Relaxed point defects in Ba5Bi5O13 (C2)

Each is one defect in a periodic cell, named by the atoms that it adds and removes. Nearby atoms may have rearranged, and its site needn't be the most stable one. Unless it was free, the lattice is the bulk crystal's, which may come from another functional.

One Bi vacancy (Ba30Bi29O78, net moment 1 μB), relaxed in r2SCAN:
137
Lattice="-5.5863 8.9523 0.0346 -5.5863 -8.9523 0.0346 -4.9305 0 25.2666" pbc="T T T"
O -5.039 7.581 1.043
Ba -7.404 -5.533 1.058
Ba -7.507 0.461 1.094
O -4.955 1.774 1.088
O -4.994 -4.093 1.168
Ba -1.933 -2.481 1.176
O -7.329 -2.283 1.188
O -4.394 -1.171 1.16
O -1.66 0.632 1.163
O -10.002 1.569 1.154
O -4.227 4.713 1.226
O -7.233 3.718 1.297
Bi -9.591 -2.648 2.604
Bi -4.068 0.314 2.706
Ba -5.784 -3.006 3.449
O -6.06 0.254 3.371
Ba -11.119 0.84 3.444
O -6.506 -5.745 3.57
O -5.772 5.985 3.637
Ba -6.347 3.006 3.683
O -3.647 -1.349 4.101
O -8.395 -3.788 4.291
O -8.656 1.439 4.316
O -4.04 2.237 4.725
Bi -8.121 5.817 4.925
Bi -7.899 -5.691 5.115
Bi -7.721 -0.182 5.15
O -4.356 -3.693 5.832
O -6.846 -7.269 6.008
O -7.106 4.079 6.123
Ba -10.206 -3.097 6.22
Ba -3.904 -0.021 6.396
O -7.357 7.036 6.434
O -9.368 -0.534 6.491
O -6.614 0.872 6.638
Ba -9.645 2.758 6.575
O -8.282 -4.843 6.963
Bi -11.657 -0.203 7.534
Bi -6.236 -3.15 7.558
Bi -6.068 2.706 7.579
O -4.877 -1.648 8.298
O -5.263 -4.664 8.606
Ba -8.148 5.773 8.698
O -10.925 -1.772 8.773
O -2.209 -0.108 8.778
O -7.752 2.678 8.777
O -10.644 1.347 8.947
O -4.757 1.554 9.024
Ba -7.754 -6.286 9.124
Ba -8.2 -0.26 9.093
O -7.619 -2.84 9.164
Bi -9.946 -3.445 9.971
Bi -4.222 -0.315 10.06
Bi -9.845 2.756 10.281
O -6.294 5.268 10.973
O -3.634 -2.348 11.054
Ba -11.708 -0.433 11.221
O -6.098 -0.293 11.202
O -9.108 -5.069 11.349
O -9.42 -2.014 11.345
O -6.048 -5.997 11.391
Ba -6.292 -3.16 11.375
O -9.267 1.008 11.467
Ba -5.85 2.51 11.461
O -3.11 0.825 11.581
Bi -8.037 5.452 12.522
Bi -7.948 -6.185 12.814
Bi -8.004 -0.263 12.814
O -7.214 7.164 13.317
O -7.349 1.614 13.515
O -7.495 -4.116 13.592
Ba -9.979 -3.272 13.642
Ba -4.027 -0.496 13.742
O -4.285 2.441 14.028
Ba -9.762 2.608 13.993
O -9.79 5.573 14.04
O -9.651 -0.329 14.294
O -6.609 4.391 14.321
O -6.47 -1.318 14.588
O -12.107 1.626 14.686
Bi -6.133 -3.262 15.239
Bi -6.086 2.614 15.229
Bi -11.652 -0.26 15.377
O -8.38 2.977 16.408
Ba -8.032 5.647 16.396
O -13.732 -0.205 16.595
Ba -8.181 -6.288 16.748
Ba -8.088 -0.289 16.693
O -10.565 -5.178 16.814
O -8.015 -3.035 16.753
O -4.83 -2.406 16.952
O -10.59 0.535 16.997
Bi -9.956 -3.168 17.711
Bi -4.421 -0.361 17.669
Bi -9.989 2.742 17.8
O -12.225 -3.201 18.91
O -9.501 -7.398 18.971
Ba -6.352 -3.206 19.024
O -8.712 1.511 18.976
Ba -6.253 2.887 18.991
O -9.501 -1.505 19.15
O -6.517 -0.478 19.15
Ba -11.927 -0.189 19.12
O -9 -4.372 19.182
O -12.234 2.689 19.151
O -9.467 4.36 19.181
O -8.983 7.67 19.329
Bi -8.25 5.919 20.285
Bi -8.375 -6.031 20.374
Bi -8.28 -0.044 20.354
O -10.584 -5.383 21.381
Ba -4.723 0.078 21.398
O -7.188 -4.467 21.536
Ba -10.235 -2.826 21.529
O -10.428 0.587 21.531
O -7.044 1.477 21.479
O -12.607 -1.538 21.571
Ba -10.404 3.237 21.579
O -10.358 6.331 21.688
Bi -6.63 3.26 22.622
Bi -6.639 -2.684 22.683
Bi -12.228 0.314 22.67
O -11.676 -3.754 23.932
O -6.181 -0.742 23.877
O -14.477 0.104 23.894
O -8.875 -2.624 23.972
O -11.761 2.23 24.035
O -8.946 3.35 23.964
O -11.145 -6.708 24.146
Ba -14.208 -2.634 24.149
O -11.215 -0.69 24.201
Ba -8.655 0.416 24.224
O -11.319 5.253 24.31
Ba -8.621 -5.521 24.569
Bi -10.525 -8.583 25.177
Bi -10.563 -2.53 25.231
Bi -10.56 3.427 25.292

Cs in place of one Ba atom (Ba29Bi30CsO78, charge -1), loosely relaxed in r2SCAN:
138
Lattice="-5.5863 8.9523 0.0346 -5.5863 -8.9523 0.0346 -4.9305 0 25.2666" pbc="T T T"
O -4.439 -3.937 1.008
O -10.094 -1.039 1.036
O -4.372 -0.952 0.989
O -4.284 4.965 0.999
O -9.937 1.952 1.134
O -4.432 2.035 1.122
Ba -7.503 -5.472 1.242
Ba -1.945 -2.47 1.191
Ba -7.52 0.488 1.216
O -1.641 0.494 1.261
O -7.094 -2.445 1.475
O -7.1 3.51 1.467
Bi -9.542 -2.653 2.627
Bi -3.882 0.324 2.596
Bi -9.434 3.412 2.599
O -5.842 0.386 3.414
O -5.886 6.065 3.445
O -5.754 -5.461 3.514
Cs -11.322 0.276 3.843
O -8.785 -4.259 3.948
Ba -5.897 -2.741 3.879
O -3.471 -1.419 3.902
Ba -5.851 3.17 3.898
O -8.533 2.075 4.116
Bi -7.743 -5.948 5.095
Bi -7.794 0.119 5.093
Bi -7.834 5.958 5.099
O -6.743 -4.312 6.032
O -6.504 1.534 6.064
O -6.86 7.576 6.05
O -6.579 -1.342 6.228
Ba -9.772 -3.109 6.332
Ba -4.186 -0.116 6.329
Ba -9.798 2.933 6.387
O -3.829 3.02 6.427
O -6.569 4.616 6.353
O -3.866 -3.053 6.528
O -6.609 -7.169 6.56
O -9.336 0.108 6.594
Bi -6.115 -3.108 7.659
Bi -11.725 -0.181 7.681
Bi -6.073 2.821 7.686
O -8.134 -3.071 8.507
O -2.494 -0.039 8.55
O -8.066 2.874 8.54
Ba -7.979 -6.271 8.857
Ba -8 -0.348 8.907
Ba -8.031 5.573 8.935
O -5.56 -4.846 8.955
O -11.231 -1.941 9.013
O -5.608 1.007 8.95
Bi -10.011 -3.57 9.993
Bi -4.409 -0.604 9.962
Bi -10.009 2.386 9.986
O -8.756 -5.044 11.23
O -8.793 0.898 11.202
O -9.319 -2.148 11.321
O -6.146 -0.925 11.313
O -3.763 0.81 11.323
O -9.293 3.794 11.309
O -8.777 6.85 11.256
O -11.713 2.093 11.365
O -6.13 5.052 11.352
Ba -6.184 -3.702 11.519
Ba -11.809 -0.719 11.539
Ba -6.216 2.263 11.493
Bi -8.074 -6.579 12.646
Bi -8.069 -0.607 12.654
Bi -8.054 5.338 12.691
Ba -9.908 -3.673 13.622
Ba -4.338 -0.701 13.601
Ba -9.953 2.281 13.623
O -7.398 -4.783 13.802
O -7.418 1.24 13.765
O -7.421 7.17 13.79
O -10.025 -0.609 13.902
O -4.436 2.403 13.868
O -10.021 5.351 13.918
O -6.776 -1.775 14.383
O -12.369 1.189 14.421
O -6.728 4.262 14.469
Bi -6.15 -3.532 15.286
Bi -11.732 -0.563 15.309
Bi -6.141 2.454 15.282
Ba -8.078 -6.373 16.419
Ba -8.102 -0.391 16.438
Ba -8.114 5.592 16.466
O -4.938 -2.241 16.74
O -10.473 -5.282 16.819
O -8.049 -3.2 16.758
O -13.63 -0.236 16.812
O -10.507 0.735 16.757
O -8.039 2.754 16.775
Bi -4.438 -0.259 17.63
Bi -10.01 -3.277 17.666
Bi -10.014 2.71 17.656
O -6.69 -0.182 18.833
O -12.267 -3.167 18.882
Ba -6.345 -3.155 18.939
O -12.27 2.789 18.872
Ba -6.366 2.802 18.948
Ba -11.941 -0.165 18.97
O -9.582 -7.438 19.084
O -9.573 -1.446 19.05
O -9.561 4.511 19.054
O -9.244 1.647 19.347
O -9.27 7.607 19.345
O -9.186 -4.281 19.366
Bi -8.337 -6.017 20.256
Bi -8.339 -0.048 20.255
Bi -8.341 5.926 20.257
Ba -10.331 -2.79 21.441
Ba -4.738 0.161 21.425
Ba -10.3 3.145 21.445
O -7.104 -4.517 21.532
O -12.732 -1.435 21.502
O -7.128 1.534 21.481
O -10.273 -5.574 21.806
O -10.271 0.356 21.819
O -10.281 6.295 21.798
Bi -6.629 -2.688 22.657
Bi -12.215 0.336 22.695
Bi -6.623 3.327 22.652
O -9.002 -2.398 23.765
O -14.556 0.59 23.823
O -8.987 3.514 23.79
O -6.032 -0.877 23.97
Ba -8.553 -5.517 24.073
O -11.675 -3.875 24.127
Ba -14.151 -2.521 24.095
Ba -8.506 0.491 24.086
O -11.644 2.056 24.167
O -11.64 -6.816 24.313
O -11.74 -0.906 24.322
O -11.676 5.088 24.353
Bi -10.517 -8.491 25.243
Bi -10.52 -2.497 25.251
Bi -10.494 3.445 25.285

Cs in place of one Ba atom (Ba29Bi30CsO78, charge +1), loosely relaxed in r2SCAN:
138
Lattice="-5.5863 8.9523 0.0346 -5.5863 -8.9523 0.0346 -4.9305 0 25.2666" pbc="T T T"
Bi -5.599 -8.498 0.034
Bi -5.606 3.436 0.05
O -4.381 -0.958 1.031
O -4.391 5.018 1.039
O -4.451 -3.932 1.125
O -9.955 2.016 1.081
Ba -7.557 -5.482 1.241
Ba -1.96 -2.498 1.219
O -10.046 -0.941 1.202
O -4.455 2.035 1.159
Ba -7.543 0.493 1.252
O -7.118 -2.469 1.526
O -1.523 0.53 1.496
O -7.109 3.513 1.55
Bi -3.898 0.336 2.617
Bi -9.482 3.342 2.643
Bi -9.487 -2.648 2.656
O -5.843 -5.562 3.489
O -5.838 0.415 3.503
O -5.84 6.356 3.536
O -8.954 -4.384 3.927
Ba -5.813 -2.772 3.865
O -3.44 -1.422 3.889
Ba -11.343 0.254 3.889
Ba -5.793 3.204 3.886
O -8.96 1.653 3.981
Bi -7.762 -5.97 5.089
Bi -7.779 0.02 5.093
Bi -7.788 6.011 5.099
O -6.823 -4.307 6.046
O -6.786 1.659 6.03
O -6.863 7.723 5.971
O -6.463 -7.285 6.339
O -6.521 -1.361 6.296
Ba -4.164 -0.079 6.336
O -6.563 4.594 6.334
Ba -9.761 -3.082 6.369
Ba -9.696 2.9 6.412
O -3.871 -3.088 6.524
O -9.4 -0.13 6.538
O -3.816 2.861 6.485
Bi -6.069 -3.137 7.644
Bi -11.653 -0.179 7.698
Bi -6.062 2.8 7.676
O -2.469 -0.103 8.506
O -8.131 -3.106 8.63
O -11.163 -2.133 8.622
O -8.03 2.843 8.625
O -5.573 0.888 8.786
Ba -7.893 -6.306 8.887
O -5.445 -4.935 8.873
Ba -7.967 5.615 8.909
Ba -8.008 -0.36 8.978
Bi -9.949 -3.532 9.961
Bi -4.342 -0.522 9.963
Bi -9.919 2.434 10.084
O -8.621 -4.938 11.121
O -9.484 -1.968 11.19
O -3.572 0.961 11.189
O -9.179 3.963 11.349
O -6.028 -0.739 11.392
O -8.756 0.952 11.408
O -6.318 5.052 11.375
O -8.667 6.941 11.361
Ba -6.107 -3.625 11.504
O -11.643 2.313 11.459
Ba -6.256 2.253 11.535
Ba -11.766 -0.551 11.698
Bi -8.053 -6.38 12.645
Bi -8.039 5.354 12.616
Bi -7.983 -0.671 12.757
Ba -4.167 -0.588 13.61
O -7.442 -4.473 13.686
Ba -10.053 -3.575 13.725
O -4.58 2.546 13.683
Ba -9.786 2.29 13.767
O -9.796 5.416 13.819
O -7.068 6.773 13.844
O -7.337 1.041 13.9
O -7.347 3.767 13.896
O -9.863 -0.637 14.061
O -12.47 0.845 14.07
O -6.508 -1.559 14.499
Bi -6.178 2.518 15.2
Bi -6.246 -3.415 15.341
Bi -11.701 -0.572 15.362
O -11.051 -4.543 16.15
Cs -8.149 -6.334 16.427
Ba -8.088 5.538 16.361
Ba -8.129 -0.257 16.48
O -8.036 -3.034 16.622
O -13.67 -0.525 16.7
O -10.665 0.862 16.685
O -8.134 2.725 16.68
O -4.961 -2.384 16.938
Bi -4.433 -0.358 17.625
Bi -10.031 -3.192 17.72
Bi -10.08 2.766 17.731
O -9.665 -7.378 19.006
O -12.155 -3.285 18.969
Ba -6.393 -3.162 19.029
O -9.615 -1.374 18.993
O -6.612 -0.348 18.994
Ba -12.019 -0.145 18.975
Ba -6.479 2.806 18.972
O -9.526 4.478 19.141
O -9.055 -4.394 19.207
O -9.089 1.621 19.247
O -12.078 2.578 19.244
O -9.099 7.686 19.377
Bi -8.382 -6.095 20.296
Bi -8.359 -0.07 20.303
Bi -8.319 5.927 20.293
Ba -4.803 0.145 21.398
Ba -10.317 -2.848 21.453
O -7.182 1.526 21.48
Ba -10.378 3.13 21.455
O -7.255 -4.48 21.591
O -12.682 -1.52 21.609
O -10.365 -5.575 21.774
O -10.281 0.364 21.846
O -10.319 6.286 21.79
Bi -6.663 -2.692 22.706
Bi -12.224 0.295 22.729
Bi -6.683 3.299 22.699
O -9.018 -2.44 23.812
O -14.611 0.526 23.843
O -9.013 3.521 23.844
Ba -8.591 -5.513 24.074
Ba -14.172 -2.516 24.128
Ba -8.585 0.465 24.102
O -11.677 -3.923 24.183
O -6.089 -0.947 24.163
O -11.684 2.038 24.215
O -6.13 2.056 24.305
O -11.719 -0.915 24.377
O -11.726 5.04 24.37
Bi -10.533 -2.526 25.299

One interstitial H atom (Ba10Bi10HO26), relaxed in r2SCAN with the lattice free:
47
Lattice="-5.5475 3.055 0.063 -5.5393 9.1827 0.0323 -6.002 0.115 -24.6466" pbc="T T T"
O -10.531 5.875 -23.653
Ba -13.004 6.838 -23.508
O -9.947 2.603 -23.156
O -13.176 9.395 -22.851
H -9.801 3.309 -22.479
Bi -9.53 6.487 -21.979
O -9.426 4.467 -21.196
O -11.891 6.588 -20.834
Ba -11.698 9.346 -20.601
Bi -8.085 3.17 -19.746
O -7.688 4.929 -18.603
O -7 1.732 -18.401
Ba -10.194 6.131 -18.331
O -10.247 8.81 -18.248
Bi -12.081 9.025 -17.041
Ba -8.416 2.719 -15.966
O -8.639 6.096 -16.043
O -11.651 7.093 -16.038
Bi -10.437 5.6 -14.791
O -6.861 2.079 -13.712
O -9.21 4.172 -13.505
Ba -6.789 5.466 -13.396
O -10.034 7.083 -13.417
Bi -8.521 8.591 -12.276
Ba -4.822 2.448 -11.185
O -7.758 6.663 -11.167
O -7.262 3.754 -10.998
O -10.31 8.869 -10.768
Bi -6.715 5.621 -9.726
O -8.785 5.504 -8.594
Ba -8.607 8.883 -8.563
O -11.868 10.585 -8.54
Bi -5.038 2.886 -7.475
O -10.082 10.441 -6.175
O -7.024 3.363 -6.092
Ba -7.022 6.091 -6.139
O -9.428 7.438 -6.086
Bi -8.854 9.296 -4.863
O -2.818 2.066 -3.854
Ba -5.158 3.348 -3.776
O -5.341 6.081 -3.7
Bi -7.176 6.589 -2.569
O -3.706 3.947 -1.428
O -6.827 5.084 -1.189
O -5.93 7.997 -1.177
Ba -9.125 9.775 -1.206
Bi -5.342 3.691 -0.045

One interstitial H atom (Ba30Bi30HO78, charge +1), loosely relaxed in r2SCAN:
139
Lattice="-5.5863 8.9523 0.0346 -5.5863 -8.9523 0.0346 -4.9305 0 25.2666" pbc="T T T"
Bi -5.565 3.436 0.039
Bi -5.539 -8.501 0.066
O -4.357 -0.905 0.946
O -9.88 2.033 1.043
O -4.392 5.073 0.959
O -4.387 -3.94 1.114
O -4.435 2.011 1.132
Ba -7.51 -5.509 1.246
Ba -1.875 -2.516 1.232
O -9.949 -0.934 1.223
Ba -7.462 0.453 1.27
O -7.038 -2.459 1.539
O -1.438 0.546 1.542
O -7.061 3.538 1.544
Bi -9.384 -2.695 2.627
Bi -3.798 0.282 2.596
Bi -9.381 3.32 2.619
O -5.732 -5.603 3.499
O -3.306 -1.597 3.585
O -5.697 0.274 3.595
O -5.664 6.418 3.604
O -8.951 -4.606 3.706
O -8.758 1.551 3.84
Ba -5.674 -2.812 3.872
Ba -11.182 0.256 3.949
Ba -5.762 3.035 3.9
Bi -7.734 -5.986 4.983
Bi -7.662 -0.127 5.098
Bi -7.671 6.07 5.051
O -7.05 -4.185 5.885
O -7.024 7.908 5.991
O -6.641 4.337 6.083
O -6.848 1.522 6.165
Ba -9.672 -3.208 6.318
O -3.836 -3.218 6.3
O -3.829 2.706 6.319
Ba -9.288 2.924 6.293
O -6.299 -7.2 6.38
O -9.436 -0.373 6.356
Ba -4.147 -0.106 6.44
O -6.486 -1.41 6.495
H -6.128 -6.536 7.149
Bi -6.086 -3.404 7.642
Bi -5.981 2.845 7.68
Bi -11.584 -0.359 7.774
O -5.716 -5.549 8.256
O -11.245 -2.42 8.312
O -7.924 2.808 8.644
O -7.983 -3.233 8.651
O -2.325 -0.233 8.74
O -5.348 0.968 8.669
Ba -7.84 -0.318 8.776
Ba -8.058 5.603 8.968
Ba -8.161 -6.409 9.165
Bi -10.008 -3.397 10.042
Bi -4.408 -0.584 10.063
Bi -10.019 2.425 10.064
O -9.547 -1.483 10.729
O -9.587 4.32 10.767
O -3.74 1.024 11.182
O -6.243 -0.591 11.282
O -11.83 2.412 11.303
O -6.234 5.497 11.292
O -8.892 -4.726 11.604
O -8.898 7.094 11.597
Ba -6.282 -3.629 11.73
O -8.775 1.374 11.699
Ba -6.189 2.303 11.696
Ba -11.98 -0.607 11.75
Bi -8.169 -0.566 12.612
Bi -8.143 5.332 12.662
Bi -8.115 -6.523 12.799
Ba -4.43 -0.696 13.795
Ba -10.017 -3.669 13.896
O -10.026 -0.85 14.002
O -4.406 2.134 14.03
Ba -9.871 2.266 13.972
O -6.824 3.821 14.041
O -10.061 5.062 13.958
O -7.43 6.871 14.046
O -6.854 -2.102 14.076
O -12.375 0.929 14.109
O -7.309 0.863 14.071
O -7.479 -4.972 14.189
Bi -6.156 -3.569 15.359
Bi -11.761 -0.577 15.393
Bi -6.17 2.38 15.368
O -4.945 -1.939 16.404
Ba -8.097 -0.439 16.368
Ba -8.145 5.594 16.418
Ba -8.215 -6.243 16.545
O -10.64 -4.932 16.514
O -10.505 0.886 16.553
O -8.129 2.888 16.686
O -8.059 -3.125 16.813
O -13.633 -0.037 16.825
Bi -10.063 -3.126 17.717
Bi -4.438 -0.169 17.65
Bi -10.053 2.775 17.7
O -6.727 -0.135 18.819
O -12.295 -3.098 18.857
O -12.291 2.863 18.934
O -9.624 -7.264 19.029
Ba -6.39 -3.081 18.979
Ba -11.988 -0.092 19.022
Ba -6.411 2.884 18.95
O -9.607 4.665 18.95
O -9.633 -1.33 19.088
O -9.346 -4.311 19.334
O -9.283 7.654 19.339
O -9.227 1.734 19.37
Bi -8.349 5.968 20.248
Bi -8.372 -5.95 20.302
Bi -8.333 0.012 20.266
O -7.199 -4.302 21.394
Ba -4.728 0.207 21.437
O -7.089 1.594 21.417
Ba -10.336 -2.763 21.475
O -12.754 -1.383 21.453
Ba -10.364 3.228 21.474
O -10.299 0.446 21.836
O -10.291 6.359 21.822
O -10.267 -5.544 21.865
Bi -6.638 -2.626 22.715
Bi -12.226 0.345 22.744
Bi -6.62 3.314 22.709
O -8.982 -2.454 23.789
O -8.993 3.495 23.806
O -14.569 0.509 23.856
Ba -8.557 -5.481 24.093
Ba -14.137 -2.496 24.103
Ba -8.559 0.494 24.067
O -11.651 -3.928 24.21
O -6.033 -0.966 24.217
O -11.669 2.039 24.212
O -11.709 -0.963 24.309
O -6.107 2.018 24.294
O -11.726 4.985 24.292
Bi -10.479 -2.527 25.296

One interstitial H atom (Ba30Bi30HO78, charge -1), loosely relaxed in r2SCAN:
139
Lattice="-5.5863 8.9523 0.0346 -5.5863 -8.9523 0.0346 -4.9305 0 25.2666" pbc="T T T"
Bi -5.511 -8.481 0.033
Bi -5.523 -2.511 0.049
Bi -5.478 3.432 0.043
O -4.329 -0.894 0.954
O -9.983 2.118 1.006
O -4.389 -3.946 1.119
O -4.064 5.068 1.102
Ba -1.892 -2.536 1.184
O -9.916 -0.927 1.151
Ba -7.406 -5.517 1.272
Ba -7.391 0.504 1.264
O -4.291 1.984 1.273
O -1.424 0.5 1.496
O -6.963 -2.363 1.6
O -7.256 3.377 1.802
Bi -3.716 0.298 2.598
Bi -9.276 3.265 2.644
Bi -9.269 -2.566 2.654
O -5.681 6.301 3.46
O -3.32 -1.728 3.647
O -8.861 1.337 3.587
O -5.56 0.477 3.674
O -5.825 -5.83 3.814
O -8.632 -4.345 3.916
Ba -5.701 -3.007 3.909
Ba -11.219 0.17 3.9
Ba -5.507 3.283 3.87
Bi -7.684 5.927 4.974
Bi -7.622 -6.076 5.081
Bi -7.61 0.17 5.056
O -7.03 7.747 5.888
O -6.634 -1.693 6.002
O -7.044 2.057 5.971
Ba -4.045 -0.195 6.23
O -6.878 -4.514 6.326
O -3.788 -3.303 6.317
Ba -9.242 -2.997 6.295
O -9.388 -0.2 6.315
O -6.187 4.753 6.397
O -6.5 -7.376 6.543
O -3.972 2.577 6.51
Ba -9.742 2.883 6.486
H -6.073 5.415 7.174
Bi -5.97 -3.054 7.675
Bi -11.666 -0.407 7.683
Bi -5.933 2.648 7.697
O -5.685 0.538 8.193
O -5.745 6.399 8.308
O -7.887 -3.04 8.679
O -2.366 -0.21 8.651
Ba -7.822 -6.246 8.752
O -5.318 -4.864 8.804
O -8.033 2.7 8.801
Ba -8.082 -0.289 8.983
Ba -8.18 5.49 9.165
Bi -4.444 -0.374 9.958
Bi -10.033 -3.517 10.055
Bi -10.001 2.415 10.075
O -3.994 1.546 10.64
O -9.643 -1.615 10.763
O -6.247 -0.431 11.266
O -9.276 3.949 11.273
O -6.241 5.378 11.27
O -11.84 2.46 11.402
O -3.357 -1.754 11.522
Ba -6.182 -3.663 11.629
O -8.937 1.104 11.57
O -8.765 -4.56 11.703
Ba -11.914 -0.624 11.747
Ba -6.445 2.395 11.701
Bi -8.19 -6.507 12.61
Bi -8.19 -0.648 12.639
Bi -8.156 5.434 12.797
Ba -4.502 -0.664 13.822
Ba -10.038 2.294 13.799
O -10.101 -0.915 13.927
O -4.523 2.152 13.927
Ba -9.905 -3.709 13.967
O -6.869 -2.141 14.027
O -7.492 0.902 14.027
O -10.05 5.124 14.008
O -7.404 -5.099 14.118
O -12.444 0.915 14.119
O -6.862 3.932 14.088
O -7.574 7.021 14.175
Bi -6.211 -3.58 15.35
Bi -11.786 -0.574 15.395
Bi -6.229 2.414 15.355
Ba -8.157 -6.382 16.415
O -5.098 -1.914 16.444
Ba -8.167 -0.381 16.398
O -10.557 -5.08 16.535
O -10.535 0.98 16.482
Ba -8.264 5.7 16.546
O -8.157 -3.088 16.671
O -8.078 2.958 16.786
O -13.653 -0.129 16.866
Bi -10.112 -3.172 17.687
Bi -4.509 -0.131 17.695
Bi -10.077 2.826 17.681
O -6.74 -0.085 18.781
O -12.339 2.9 18.795
O -12.319 -3.097 18.872
Ba -6.469 -3.085 18.929
O -9.678 4.708 18.94
O -9.633 -1.328 18.971
Ba -11.999 -0.094 19.036
Ba -6.415 2.91 18.989
O -9.656 -7.297 19.091
O -9.325 -4.276 19.322
O -9.311 1.742 19.356
O -9.376 7.643 19.352
Bi -8.382 0.037 20.244
Bi -8.367 -5.941 20.291
Bi -8.4 5.98 20.294
O -7.181 -4.288 21.342
O -12.761 -1.422 21.419
O -7.145 1.595 21.426
Ba -10.357 -2.763 21.471
Ba -4.759 0.247 21.48
Ba -10.361 3.243 21.517
O -10.2 -5.593 21.8
O -10.29 0.381 21.8
O -10.241 6.317 21.881
Bi -6.653 -2.581 22.659
Bi -12.224 0.36 22.746
Bi -6.65 3.345 22.702
O -8.82 3.34 23.697
O -8.995 -2.443 23.773
O -14.529 0.534 23.828
Ba -8.55 -5.461 24.072
Ba -8.529 0.522 24.058
Ba -14.107 -2.497 24.151
O -6.01 -0.927 24.154
O -11.592 1.93 24.199
O -11.818 5.034 24.201
O -11.63 -3.936 24.266
O -11.728 -1.007 24.28
O -6.079 2.03 24.252

One interstitial Zn atom (Ba30Bi30O78Zn, charge +2), loosely relaxed in r2SCAN:
139
Lattice="-5.5863 8.9523 0.0346 -5.5863 -8.9523 0.0346 -4.9305 0 25.2666" pbc="T T T"
Bi -5.571 -8.478 0.052
Bi -5.563 -2.516 0.085
O -4.323 -0.94 1.017
O -4.389 5.05 0.951
O -9.977 2.047 1.099
O -4.473 2.023 1.091
O -4.407 -3.908 1.214
Ba -1.915 -2.486 1.169
O -10.003 -0.934 1.179
Ba -7.534 0.479 1.247
Ba -7.538 -5.483 1.293
O -1.514 0.535 1.491
O -7.111 3.519 1.474
O -7.067 -2.426 1.568
Bi -9.461 -2.682 2.623
Bi -3.872 0.356 2.602
Bi -9.443 3.335 2.662
O -5.81 0.365 3.514
O -5.8 6.403 3.485
O -5.758 -5.535 3.608
O -9.065 -4.51 3.777
O -3.345 -1.334 3.899
Ba -11.34 0.191 3.869
O -8.848 1.549 3.929
Ba -5.839 3.129 3.855
Ba -5.758 -2.779 3.954
Bi -7.779 5.944 4.93
Bi -7.855 -5.955 5.118
Bi -7.749 -0.045 5.083
O -6.561 -7.491 6.092
O -7.187 -4.161 6.059
O -6.765 1.538 6.089
O -6.816 7.486 6.062
O -3.905 -3.243 6.22
O -6.553 4.552 6.202
Ba -4.187 -0.132 6.33
Ba -9.787 2.845 6.294
Ba -9.823 -3.016 6.366
O -9.463 -0.163 6.427
O -3.938 2.722 6.467
O -6.556 -1.373 6.584
Bi -11.679 -0.15 7.614
Bi -6.058 2.832 7.621
Bi -6.174 -3.306 7.743
O -8.18 2.712 8.437
O -6.044 -5.496 8.546
O -2.485 -0.253 8.483
Ba -7.901 5.831 8.556
O -11.017 -2.102 8.713
Ba -7.846 -0.162 8.768
O -5.392 1.08 8.935
O -7.864 -2.912 9.008
Ba -8.398 -6.585 9.152
Bi -10.423 2.319 9.932
Bi -9.993 -3.597 10.022
Bi -4.393 -0.709 10.033
Zn -7.864 3.218 10.314
O -6.441 4.446 10.602
O -9.621 4.109 10.664
O -8.512 6.837 11.05
O -3.451 0.685 11.246
O -8.337 1.518 11.296
O -5.977 -0.848 11.535
O -8.942 -5.205 11.564
Ba -6.413 -3.679 11.58
O -9.881 -2.257 11.566
Ba -11.974 -0.617 11.616
O -11.697 2.267 11.626
Ba -5.643 2.167 11.903
Bi -8.022 -0.467 12.61
Bi -8.11 5.39 12.588
Bi -7.951 -6.624 13.015
O -10.052 5.365 13.706
O -7.409 7.058 13.743
Ba -4.426 -0.752 13.81
Ba -9.625 2.439 13.753
O -7.514 -4.766 13.928
Ba -9.851 -3.499 13.907
O -9.854 -0.322 14.011
O -7.072 0.875 13.97
O -6.599 3.937 13.992
O -7.082 -2.037 14.112
O -4.215 2.101 14.351
O -11.994 1.702 14.87
Bi -6.166 -3.531 15.264
Bi -6.143 2.518 15.421
Bi -11.596 -0.257 15.464
O -5.027 -1.878 16.325
Ba -7.91 -0.426 16.306
O -8.342 2.978 16.316
Ba -8.099 5.73 16.474
Ba -8.206 -6.151 16.675
O -10.738 -4.9 16.699
O -7.975 -3.218 16.784
O -13.52 -0.169 16.89
O -10.327 0.471 17.048
Bi -4.369 -0.135 17.655
Bi -10.03 2.724 17.655
Bi -10.004 -3.04 17.765
O -9.546 4.715 18.691
O -12.196 -3.076 18.909
O -6.602 -0.182 18.861
O -9.536 -7.304 19.042
Ba -6.339 -3.039 18.972
Ba -6.257 2.98 19.027
Ba -11.94 -0.139 19.131
O -12.198 2.8 19.071
O -9.336 -4.39 19.279
O -9.463 -1.522 19.314
O -8.947 1.901 19.319
O -9.238 7.636 19.316
Bi -8.252 0.093 20.25
Bi -8.344 5.939 20.22
Bi -8.324 -5.94 20.358
O -7.186 -4.289 21.385
Ba -4.672 0.187 21.446
Ba -10.369 3.222 21.45
Ba -10.309 -2.771 21.533
O -12.802 -1.511 21.547
O -7.005 1.53 21.555
O -10.341 0.452 21.762
O -10.296 6.335 21.78
O -10.271 -5.525 21.867
Bi -6.633 -2.611 22.689
Bi -6.616 3.322 22.735
Bi -12.233 0.333 22.751
O -9.012 3.514 23.778
O -8.969 -2.452 23.87
O -14.564 0.569 23.881
Ba -8.576 -5.468 24.145
Ba -14.126 -2.501 24.098
Ba -8.557 0.492 24.078
O -11.69 2.077 24.126
O -6.032 -0.928 24.155
O -11.641 -3.929 24.272
O -11.661 -0.921 24.336
O -11.728 5.029 24.283
O -6.123 2.076 24.356
Bi -10.518 3.452 25.266
